Relaxed point defects in AgLiP2S6 (C2/m)

Each is one defect in a periodic cell, named by the atoms that it adds and removes. Nearby atoms may have rearranged, and its site needn't be the most stable one. Unless it was free, the lattice is the bulk crystal's, which may come from another functional.

Si in place of one P atom (Ag6Li6P11S36Si, charge -1), relaxed in r2SCAN+rVV10:
60
Lattice="-3.289 0 -10.6794 11.2068 0 -0.0211 5.6034 -10.3816 -0.0105" pbc="T T T"
S 10.016 -6.946 -10.478
S 4.418 -3.432 -10.463
S 4.439 -10.369 -10.336
P 4.989 -6.905 -9.153
P -0.615 -3.474 -9.149
P 4.983 -0.003 -9.117
S 8.615 -10.373 -8.98
S 3.01 -6.877 -9.031
S 8.612 -3.477 -9.049
S 5.805 -8.466 -7.958
S 5.837 -5.353 -7.971
S 11.424 -5.032 -7.986
S 0.212 -1.918 -7.955
S 11.44 -8.832 -7.946
S 5.824 -1.554 -7.925
S 8.631 -6.949 -6.901
S 3.028 -3.445 -6.901
S 8.64 -0.002 -6.887
P 6.657 -6.916 -6.77
P 1.055 -3.473 -6.766
P 6.669 0 -6.732
S 1.978 -6.903 -5.808
S 7.586 -3.473 -5.811
S 1.957 -0.006 -5.767
Li 3.93 -5.228 -5.351
Li 9.536 -5.155 -5.361
Li 3.95 -8.627 -5.264
Li 9.556 -1.755 -5.277
Li 9.413 -8.727 -5.178
Li 3.822 -1.656 -5.187
S 5.831 -6.888 -4.955
S 11.441 -3.496 -4.969
S 11.466 -10.379 -4.914
P 12.441 -6.907 -3.982
P 6.836 -3.467 -3.966
P 1.259 -0.001 -3.884
S 10.486 -6.898 -3.724
S 4.88 -3.474 -3.72
S -0.718 -0.001 -3.676
S 13.359 -8.468 -2.856
S 7.744 -8.796 -2.827
S 2.139 -5.36 -2.792
S 7.728 -5.016 -2.796
S 7.755 -1.908 -2.834
S 2.129 -1.582 -2.801
S 4.93 -6.951 -1.682
S 10.534 -3.449 -1.698
S 5.05 -0.008 -1.694
Si 8.596 -10.377 -1.555
P 14.154 -6.931 -1.621
P 8.552 -3.45 -1.608
S 9.098 -6.903 -0.303
S 3.494 -3.484 -0.3
S 9.074 -0.009 -0.277
Ag 5.658 -8.889 -0.056
Ag 11.223 -8.49 -0.102
Ag 5.617 -1.896 -0.085
Ag 11.27 -1.488 -0.069
Ag 11.21 -5.39 -0.043
Ag 5.607 -4.99 -0.034

Si in place of one P atom (Ag6Li6P11S36Si, charge +1), loosely relaxed in r2SCAN+rVV10:
60
Lattice="-3.289 0 -10.6794 11.2068 0 -0.0211 5.6034 -10.3816 -0.0105" pbc="T T T"
Ag 7.949 -8.531 -10.69
Ag 2.286 -5.005 -10.655
S 10.001 -6.96 -10.41
S 4.392 -3.45 -10.397
S 4.295 -10.38 -10.255
P 5.101 -6.921 -9.193
P -0.522 -3.454 -9.184
S 8.76 -10.374 -9.072
S 3.108 -6.884 -9.092
S 8.692 -3.469 -9.105
P 5.151 -0.002 -9.147
S 11.561 -8.831 -7.987
S 5.871 -8.487 -7.997
S 5.937 -5.368 -8.035
S 0.278 -5.024 -8.025
S 0.291 -1.905 -7.994
S 5.916 -1.56 -7.958
S 8.699 -6.979 -6.918
S 3.092 -3.479 -6.946
P 6.728 -6.934 -6.794
P 1.121 -3.477 -6.797
S 8.708 -0.03 -6.844
P 6.743 -0.009 -6.722
S 13.162 -6.934 -5.775
S 7.573 -3.497 -5.761
S 1.947 -0.037 -5.71
Li 3.926 -5.244 -5.349
Li 9.531 -5.176 -5.347
Li 3.851 -1.697 -5.266
Li 9.4 -8.722 -5.171
Li 3.945 -8.62 -5.248
Li 9.553 -1.803 -5.248
S 5.861 -6.898 -5.001
S 11.481 -3.51 -5.016
S 5.855 -0.002 -4.938
P 12.377 -6.928 -3.945
P 6.766 -3.489 -3.941
P 1.181 -0.025 -3.855
S 10.422 -6.905 -3.699
S 4.809 -3.478 -3.717
S -0.791 -0.013 -3.66
S 7.653 -8.817 -2.765
S 13.262 -8.493 -2.776
S 7.667 -1.93 -2.774
S 2.068 -5.374 -2.742
S 7.629 -5.045 -2.735
S 2.022 -1.602 -2.719
S 4.855 -6.937 -1.661
S 10.448 -3.493 -1.674
P 14.07 -6.943 -1.59
P 8.457 -3.48 -1.577
Si 2.83 -0.013 -1.478
S 4.907 -0.011 -1.541
S 9.172 -6.944 -0.366
S 3.558 -3.441 -0.355
S 9.221 -0.009 -0.332
Ag 5.676 -8.789 -0.1
Ag 11.248 -5.39 -0.071
Ag 5.674 -1.869 -0.053
Ag 11.244 -1.6 -0.075

Si in place of one P atom (Ag6Li6P11S36Si, atomic moments summing to 0.8 μB), relaxed in r2SCAN+rVV10:
60
Lattice="-3.289 0 -10.6794 11.2068 0 -0.0211 5.6034 -10.3816 -0.0105" pbc="T T T"
Ag 2.311 -4.982 -10.686
S 10.031 -6.941 -10.458
S 4.427 -3.433 -10.438
S 4.346 -10.373 -10.311
P 5.04 -6.912 -9.177
P -0.572 -3.46 -9.163
P 5.092 -0.001 -9.15
S 8.706 -10.373 -9.06
S 3.053 -6.872 -9.054
S 8.648 -3.476 -9.067
S 11.503 -8.829 -7.978
S 5.837 -8.476 -7.983
S 5.882 -5.361 -8.007
S 11.454 -5.019 -8.005
S 0.245 -1.903 -7.973
S 5.88 -1.554 -7.956
S 8.66 -6.957 -6.908
S 3.055 -3.445 -6.907
P 6.686 -6.924 -6.786
P 1.081 -3.462 -6.775
S 8.665 -0.008 -6.844
P 6.697 -0.001 -6.727
S 1.953 -6.911 -5.79
S 7.565 -3.477 -5.791
S 1.937 -0.004 -5.759
Li 9.527 -5.154 -5.353
Li 3.917 -5.232 -5.342
Li 9.396 -8.703 -5.17
Li 3.922 -8.607 -5.236
Li 9.529 -1.779 -5.243
Li 3.803 -1.679 -5.184
S 5.84 -6.891 -4.981
S 11.452 -3.489 -4.986
S 11.433 -10.378 -4.941
P 12.405 -6.905 -3.968
P 6.801 -3.476 -3.953
P 1.213 0 -3.889
S 10.452 -6.891 -3.707
S 4.846 -3.479 -3.705
S -0.758 0 -3.667
S 7.692 -8.796 -2.81
S 13.315 -8.467 -2.826
S 2.109 -5.355 -2.784
S 7.688 -5.028 -2.775
S 7.716 -1.916 -2.809
S 2.081 -1.581 -2.788
S 4.906 -6.925 -1.699
S 10.504 -3.48 -1.712
P 14.129 -6.921 -1.621
P 8.519 -3.465 -1.602
S 4.965 0 -1.609
Si 8.496 -10.377 -1.537
S 9.131 -6.929 -0.338
S 3.523 -3.457 -0.324
S 9.185 -0.006 -0.319
Ag 5.663 -8.798 -0.064
Ag 11.245 -8.503 -0.054
Ag 11.233 -5.395 -0.061
Ag 5.643 -1.879 -0.063
Ag 11.266 -1.579 -0.087
